Relaxed surfaces of Rh5Ge3 (P-3m1)

Miller indices refer to the conventional cell with roughly a = 12.4 Å, c = 5.3 Å. A slab's termination, or an adsorbate's site, needn't be the most stable one. Unless it was free, the lattice is the bulk crystal's, which may come from another functional.

A (0001) slab with C added as an adsorbate (1 C, 36 Ge and 60 Rh atoms), relaxed in RPBE with the first 69 atoms held:
97
Lattice="12.6242 0 0 -6.3121 10.9329 0 0 0 25.2545" pbc="T T F"
Rh 8.378 0.039 6.162
Rh 2.157 3.658 6.162
Rh 8.402 7.236 6.162
Ge -0.013 2.835 7.065
Ge -3.85 9.527 7.065
Ge 3.863 9.504 7.065
Ge 3.872 2.226 7.237
Ge 8.76 2.24 7.237
Ge -2.409 5.873 7.158
Ge 2.43 5.91 7.158
Ge 6.304 6.466 7.237
Ge -0.021 10.082 7.158
Rh 1.424 0.837 7.63
Rh 11.187 0.814 7.63
Rh 6.325 9.281 7.63
Rh 6.321 1.664 7.715
Rh 4.593 4.627 7.715
Rh 8.023 4.642 7.715
Rh -0.011 5.279 7.652
Rh -1.734 8.303 7.652
Rh 1.746 8.284 7.652
Rh 4.054 0.028 8.514
Rh 10.573 3.497 8.514
Rh 4.31 7.408 8.514
Rh 1.961 3.511 8.731
Rh -4.252 7.479 8.731
Rh 2.291 10.876 8.731
Rh -1.796 6.252 9.638
Rh 1.796 6.252 9.638
Rh 0 9.362 9.638
Ge 2.258 1.303 9.886
Ge 10.367 1.303 9.886
Ge 6.312 8.326 9.886
Ge 6.312 0.937 10.018
Rh 4.437 2.562 9.959
Rh 8.188 2.562 9.959
Ge 3.968 4.998 10.018
Ge 8.656 4.998 10.018
Rh 6.312 5.81 9.959
Ge 0 4.634 10.176
Ge -2.299 8.616 10.176
Ge 2.299 8.616 10.176
Rh 0 2.188 10.385
Rh -4.417 9.839 10.385
Rh 4.417 9.839 10.385
Rh 4.471 0 11.377
Rh 8.153 0 11.377
Rh -2.236 3.872 11.377
Rh 2.236 3.872 11.377
Rh -4.077 7.061 11.377
Rh 4.077 7.061 11.377
Rh 1.895 1.094 12.369
Rh 10.729 1.094 12.369
Rh 6.312 8.745 12.369
Ge 4.013 2.317 12.579
Ge 8.611 2.317 12.579
Ge 6.312 6.299 12.579
Ge -2.344 5.935 12.737
Ge 2.344 5.935 12.737
Ge 0 9.995 12.737
Rh 0 5.123 12.796
Rh -1.875 8.371 12.796
Rh 1.875 8.371 12.796
Ge 0 2.607 12.868
Ge -4.055 9.63 12.868
Ge 4.055 9.63 12.868
Rh 6.312 1.571 13.117
Rh 4.516 4.681 13.117
Rh 8.108 4.681 13.117
Rh 3.983 0.083 14.042
Rh 10.531 3.488 14.028
Rh 4.379 7.449 14.049
Rh 8.384 7.334 14.211
Rh 2.002 3.488 14.268
Rh 2.342 10.896 14.292
Rh -1.661 6.309 15.025
Rh 1.703 6.325 15.029
Rh 0.031 9.252 15.032
Rh 4.708 2.722 15.101
Rh 7.926 2.709 15.102
Rh 6.319 5.501 15.104
Rh 5.029 10.172 15.234
Rh -0.111 1.934 15.342
Rh -4.682 9.794 15.372
Ge 2.424 8.68 15.538
C 0.335 0.164 15.647
Ge 6.355 0.803 15.587
Ge 0.033 4.595 15.616
Ge 3.836 5.046 15.575
Ge 8.75 5.105 15.601
Ge -2.324 8.632 15.569
Ge 2.593 1.5 15.711
Ge 10.017 1.53 15.694
Ge 6.313 7.888 15.714
Rh -2.097 3.776 16.623
Rh 4.124 7.252 16.633
Rh -2.028 10.878 16.608

A (0001) slab (36 Ge and 60 Rh atoms), relaxed in RPBE with the first 69 atoms held:
96
Lattice="12.6242 0 0 -6.3121 10.9329 0 0 0 25.2545" pbc="T T F"
Rh 8.378 0.039 6.162
Rh 2.157 3.658 6.162
Rh 8.402 7.236 6.162
Ge -0.013 2.835 7.065
Ge -3.85 9.527 7.065
Ge 3.863 9.504 7.065
Ge 3.872 2.226 7.237
Ge 8.76 2.24 7.237
Ge -2.409 5.873 7.158
Ge 2.43 5.91 7.158
Ge 6.304 6.466 7.237
Ge -0.021 10.082 7.158
Rh 1.424 0.837 7.63
Rh 11.187 0.814 7.63
Rh 6.325 9.281 7.63
Rh 6.321 1.664 7.715
Rh 4.593 4.627 7.715
Rh 8.023 4.642 7.715
Rh -0.011 5.279 7.652
Rh -1.734 8.303 7.652
Rh 1.746 8.284 7.652
Rh 4.054 0.028 8.514
Rh 10.573 3.497 8.514
Rh 4.31 7.408 8.514
Rh 1.961 3.511 8.731
Rh -4.252 7.479 8.731
Rh 2.291 10.876 8.731
Rh -1.796 6.252 9.638
Rh 1.796 6.252 9.638
Rh 0 9.362 9.638
Ge 2.258 1.303 9.886
Ge 10.367 1.303 9.886
Ge 6.312 8.326 9.886
Ge 6.312 0.937 10.018
Rh 4.437 2.562 9.959
Rh 8.188 2.562 9.959
Ge 3.968 4.998 10.018
Ge 8.656 4.998 10.018
Rh 6.312 5.81 9.959
Ge 0 4.634 10.176
Ge -2.299 8.616 10.176
Ge 2.299 8.616 10.176
Rh 0 2.188 10.385
Rh -4.417 9.839 10.385
Rh 4.417 9.839 10.385
Rh 4.471 0 11.377
Rh 8.153 0 11.377
Rh -2.236 3.872 11.377
Rh 2.236 3.872 11.377
Rh -4.077 7.061 11.377
Rh 4.077 7.061 11.377
Rh 1.895 1.094 12.369
Rh 10.729 1.094 12.369
Rh 6.312 8.745 12.369
Ge 4.013 2.317 12.579
Ge 8.611 2.317 12.579
Ge 6.312 6.299 12.579
Ge -2.344 5.935 12.737
Ge 2.344 5.935 12.737
Ge 0 9.995 12.737
Rh 0 5.123 12.796
Rh -1.875 8.371 12.796
Rh 1.875 8.371 12.796
Ge 0 2.607 12.868
Ge -4.055 9.63 12.868
Ge 4.055 9.63 12.868
Rh 6.312 1.571 13.117
Rh 4.516 4.681 13.117
Rh 8.108 4.681 13.117
Rh 4.023 0.053 14.026
Rh 10.566 3.458 14.025
Rh 4.348 7.422 14.025
Rh 2.002 3.529 14.245
Rh -4.258 7.435 14.245
Rh 2.256 10.904 14.244
Rh -1.714 6.291 15.042
Rh 1.721 6.304 15.042
Rh -0.008 9.273 15.042
Rh -0.014 1.653 15.124
Rh 8.044 2.632 15.106
Rh 4.567 2.651 15.105
Rh 6.323 5.651 15.106
Rh -4.874 10.118 15.123
Rh 4.886 10.094 15.124
Ge 0.005 4.466 15.517
Ge -2.448 8.696 15.517
Ge 2.442 8.706 15.517
Ge 6.334 0.85 15.594
Ge 3.88 5.024 15.594
Ge 8.722 5.062 15.594
Ge 2.447 1.43 15.685
Ge 10.163 1.406 15.685
Ge 6.326 8.099 15.685
Rh -2.093 3.695 16.595
Rh 4.159 7.275 16.595
Rh -2.068 10.899 16.596

A (0001) slab (36 Ge and 60 Rh atoms), relaxed in r2SCAN with the first 42 atoms held:
96
Lattice="12.4264 0 0 -6.2132 10.7615 0 0 0 25.1065" pbc="T T F"
Rh -1.766 6.155 10.829
Rh 1.766 6.155 10.829
Rh 0 9.213 10.829
Ge 2.221 1.282 11.084
Ge 10.206 1.282 11.084
Ge 6.213 8.197 11.084
Ge 6.213 0.923 11.209
Rh 4.369 2.523 11.157
Rh 8.057 2.523 11.157
Ge 3.906 4.92 11.209
Ge 8.521 4.92 11.209
Rh 6.213 5.716 11.157
Ge 0 4.567 11.377
Ge -2.258 8.478 11.377
Ge 2.258 8.478 11.377
Rh 0 2.155 11.577
Rh -4.347 9.684 11.577
Rh 4.347 9.684 11.577
Rh 4.406 0 12.553
Rh 8.021 0 12.553
Rh -2.203 3.816 12.553
Rh 2.203 3.816 12.553
Rh -4.01 6.946 12.553
Rh 4.01 6.946 12.553
Rh 1.866 1.078 13.53
Rh 10.56 1.078 13.53
Rh 6.213 8.606 13.53
Ge 3.956 2.284 13.729
Ge 8.471 2.284 13.729
Ge 6.213 6.194 13.729
Rh 0 5.045 13.949
Ge -2.308 5.842 13.898
Ge 2.308 5.842 13.898
Rh -1.844 8.239 13.949
Rh 1.844 8.239 13.949
Ge 0 9.839 13.898
Ge 0 2.564 14.022
Ge -3.992 9.479 14.022
Ge 3.992 9.479 14.022
Rh 6.213 1.548 14.278
Rh 4.447 4.607 14.278
Rh 7.979 4.607 14.278
Rh 8.25 0.041 7.422
Rh 2.124 3.597 7.422
Rh 8.266 7.124 7.422
Ge -0.019 2.788 8.288
Ge -3.789 9.384 8.288
Ge 3.808 9.351 8.288
Ge -2.366 5.784 8.388
Ge 2.387 5.82 8.388
Ge -0.021 9.918 8.388
Ge 3.817 2.19 8.473
Ge 8.621 2.211 8.473
Ge 6.201 6.361 8.473
Rh 1.399 0.828 8.858
Rh 11.01 0.797 8.858
Rh 6.222 1.628 8.941
Rh 4.512 4.559 8.941
Rh 7.906 4.575 8.941
Rh -0.012 5.19 8.877
Rh -1.713 8.177 8.877
Rh 1.724 8.156 8.877
Rh 6.231 9.136 8.858
Rh 3.986 0.026 9.732
Rh 10.411 3.439 9.732
Rh 4.243 7.296 9.732
Rh 1.923 3.453 9.946
Rh -4.184 7.37 9.946
Rh 2.261 10.7 9.946
Rh 3.952 0.061 15.16
Rh 10.397 3.392 15.16
Rh 4.29 7.308 15.16
Rh 1.97 3.465 15.375
Rh -4.197 7.323 15.375
Rh 2.227 10.735 15.375
Rh -0.018 1.625 16.248
Rh 4.489 2.605 16.229
Rh 7.926 2.585 16.229
Rh 6.225 5.572 16.229
Rh -1.692 6.187 16.166
Rh 1.702 6.203 16.166
Rh -0.009 9.134 16.166
Rh 4.814 9.934 16.248
Rh -4.797 9.964 16.248
Ge 0.012 4.401 16.634
Ge -2.408 8.551 16.634
Ge 2.396 8.571 16.634
Ge 6.234 0.843 16.719
Ge 3.826 4.941 16.719
Ge 8.579 4.977 16.719
Ge 2.405 1.41 16.819
Ge 10.003 1.378 16.819
Ge 6.232 7.974 16.819
Rh -2.053 3.637 17.684
Rh 4.089 7.165 17.684
Rh -2.037 10.721 17.684

A (0001) slab (36 Ge and 60 Rh atoms), relaxed in r2SCAN with the first 48 atoms held:
96
Lattice="12.4264 0 0 -6.2132 10.7615 0 0 0 24.1299" pbc="T T F"
Rh 3.891 0 9.862
Rh 8.535 0 9.862
Rh -1.946 3.37 9.862
Rh 1.946 3.37 9.862
Rh -4.268 7.392 9.862
Rh 4.268 7.392 9.862
Rh -1.766 6.155 10.829
Rh 1.766 6.155 10.829
Rh 0 9.213 10.829
Ge 2.221 1.282 11.084
Ge 10.206 1.282 11.084
Ge 6.213 8.197 11.084
Ge 6.213 0.923 11.209
Rh 4.369 2.523 11.157
Rh 8.057 2.523 11.157
Ge 3.906 4.92 11.209
Ge 8.521 4.92 11.209
Rh 6.213 5.716 11.157
Ge 0 4.567 11.377
Ge -2.258 8.478 11.377
Ge 2.258 8.478 11.377
Rh 0 2.155 11.577
Rh -4.347 9.684 11.577
Rh 4.347 9.684 11.577
Rh 4.406 0 12.553
Rh 8.021 0 12.553
Rh -2.203 3.816 12.553
Rh 2.203 3.816 12.553
Rh -4.01 6.946 12.553
Rh 4.01 6.946 12.553
Rh 1.866 1.078 13.53
Rh 10.56 1.078 13.53
Rh 6.213 8.606 13.53
Ge 3.956 2.284 13.729
Ge 8.471 2.284 13.729
Ge 6.213 6.194 13.729
Rh 0 5.045 13.949
Ge -2.308 5.842 13.898
Ge 2.308 5.842 13.898
Rh -1.844 8.239 13.949
Rh 1.844 8.239 13.949
Ge 0 9.839 13.898
Ge 0 2.564 14.022
Ge -3.992 9.479 14.022
Ge 3.992 9.479 14.022
Rh 6.213 1.548 14.278
Rh 4.447 4.607 14.278
Rh 7.979 4.607 14.278
Rh 4.189 0.046 7.324
Rh 8.237 0.046 7.324
Rh 2.135 3.605 7.324
Rh 10.292 3.605 7.324
Rh 4.159 7.11 7.324
Rh 8.268 7.11 7.324
Ge 0 2.72 8.057
Ge -3.858 9.402 8.057
Ge 3.858 9.402 8.057
Ge -2.293 5.851 8.249
Ge 2.293 5.851 8.249
Ge 0 9.822 8.249
Ge 3.901 2.252 8.327
Ge 8.525 2.252 8.327
Ge 6.213 6.257 8.327
Rh 1.394 0.805 8.818
Rh 11.032 0.805 8.818
Rh 6.213 9.151 8.818
Rh 6.213 1.519 8.917
Rh 4.422 4.621 8.917
Rh 8.004 4.621 8.917
Rh 0 5.093 8.851
Rh -1.803 8.215 8.851
Rh 1.803 8.215 8.851
Rh -2.001 3.472 15.324
Rh 2.001 3.472 15.324
Rh -4.207 7.293 15.324
Rh 4.207 7.293 15.324
Rh -2.206 10.758 15.324
Rh 2.206 10.758 15.324
Rh 0 1.651 16.244
Rh 4.494 2.594 16.238
Rh 7.933 2.594 16.238
Rh 6.213 5.573 16.238
Rh -1.719 6.182 16.201
Rh 1.719 6.182 16.201
Rh 0 9.159 16.201
Rh -4.784 9.936 16.244
Rh 4.784 9.936 16.244
Ge 0 4.373 16.469
Ge -2.426 8.575 16.469
Ge 2.426 8.575 16.469
Ge 6.213 0.836 16.601
Ge 2.406 1.389 16.624
Ge 10.021 1.389 16.624
Ge 3.83 4.963 16.601
Ge 8.596 4.963 16.601
Ge 6.213 7.984 16.624

A (11-20) slab (36 Ge and 60 Rh atoms), relaxed in r2SCAN with the first 30 atoms held:
96
Lattice="5.3832 0 0 0 21.5231 0 0 0 25.0007" pbc="T T F"
Ge 4.036 0.923 11.617
Rh 0.967 1.548 11.617
Rh 4.087 5.716 11.617
Ge 1.516 6.194 11.617
Ge 4.16 8.197 11.617
Rh 1.715 8.606 11.617
Rh 3.668 12.917 11.617
Ge 1.223 13.326 11.617
Ge 3.868 15.329 11.617
Rh 1.296 15.807 11.617
Rh 4.416 19.975 11.617
Ge 1.347 20.601 11.617
Rh 2.692 0 13.425
Rh 0.967 4.607 13.383
Rh 4.416 16.916 13.383
Rh 4.087 2.523 13.461
Rh 3.668 9.684 13.484
Rh 1.715 11.839 13.484
Rh 1.296 19 13.461
Rh 0 7.392 13.563
Rh 0 14.131 13.563
Rh 2.692 6.946 13.82
Ge 1.223 9.479 13.838
Ge 4.16 12.044 13.838
Rh 2.692 14.577 13.82
Rh 0 0 13.939
Ge 1.516 2.284 13.875
Ge 4.036 4.92 13.925
Ge 1.347 16.604 13.925
Ge 3.868 19.239 13.875
Rh 1.647 1.086 7.354
Rh 4.406 6.143 7.363
Rh 1.412 8.279 7.398
Rh 2.692 10.762 7.386
Rh 3.971 13.244 7.398
Rh 0.977 15.38 7.363
Rh 3.736 20.437 7.354
Ge 4.12 1.363 7.483
Rh 0.056 3.415 7.49
Ge 1.423 5.773 7.545
Ge 4.022 8.573 7.477
Ge 1.361 12.95 7.477
Ge 3.96 15.75 7.545
Rh 5.327 18.108 7.49
Ge 1.263 20.16 7.483
Rh 2.739 3.718 7.657
Rh 0 10.762 7.708
Rh 2.644 17.805 7.657
Rh 0 0 9.312
Ge 1.508 2.315 9.392
Ge 3.974 4.865 9.371
Ge 1.409 16.658 9.371
Ge 3.875 19.208 9.392
Rh 2.664 6.921 9.464
Ge 1.172 9.546 9.464
Ge 4.211 11.977 9.464
Rh 2.719 14.602 9.464
Rh 5.38 7.399 9.656
Rh 3.626 9.623 9.7
Rh 1.757 11.9 9.7
Rh 0.004 14.124 9.656
Rh 2.692 0 9.785
Rh 4.18 2.467 9.758
Rh 0.944 4.656 9.832
Rh 4.439 16.867 9.832
Rh 1.204 19.056 9.758
Rh 0 10.762 15.491
Rh 2.705 3.785 15.59
Ge 1.4 5.828 15.595
Ge 3.922 8.488 15.61
Ge 1.462 13.035 15.61
Ge 3.983 15.695 15.595
Rh 2.679 17.738 15.59
Ge 4.149 1.275 15.652
Ge 1.234 20.248 15.652
Rh 0.013 3.371 15.819
Rh 5.371 18.152 15.819
Rh 2.692 10.762 15.943
Rh 1.714 1.082 15.977
Rh 4.462 6.156 16.038
Rh 1.319 8.243 15.99
Rh 4.065 13.28 15.99
Rh 0.921 15.367 16.038
Rh 3.669 20.441 15.977
Rh 4.489 9.517 17.726
Rh 0.894 12.006 17.726
Rh 3.638 2.368 17.774
Rh 1.359 4.709 17.797
Ge 3.851 4.703 17.823
Ge 1.532 16.82 17.823
Rh 4.024 16.814 17.797
Rh 1.745 19.155 17.774
Ge 0.907 2.331 17.897
Ge 1.582 9.708 17.914
Ge 3.801 11.815 17.914
Ge 4.477 19.192 17.897
